Relaxed crystal structures

Fe3Ni5 (I4/mmm), relaxed in r2SCAN:
{"group": "I4/mmm", "cell": {"a": 3.531, "c": 14.127}, "sites": [["Fe", "2a", 0, 0, 0], ["Fe", "4e", 0, 0, 0.2496], ["Ni", "8g", 0, 0.5, 0.1231], ["Ni", "2b", 0, 0, 0.5]]}
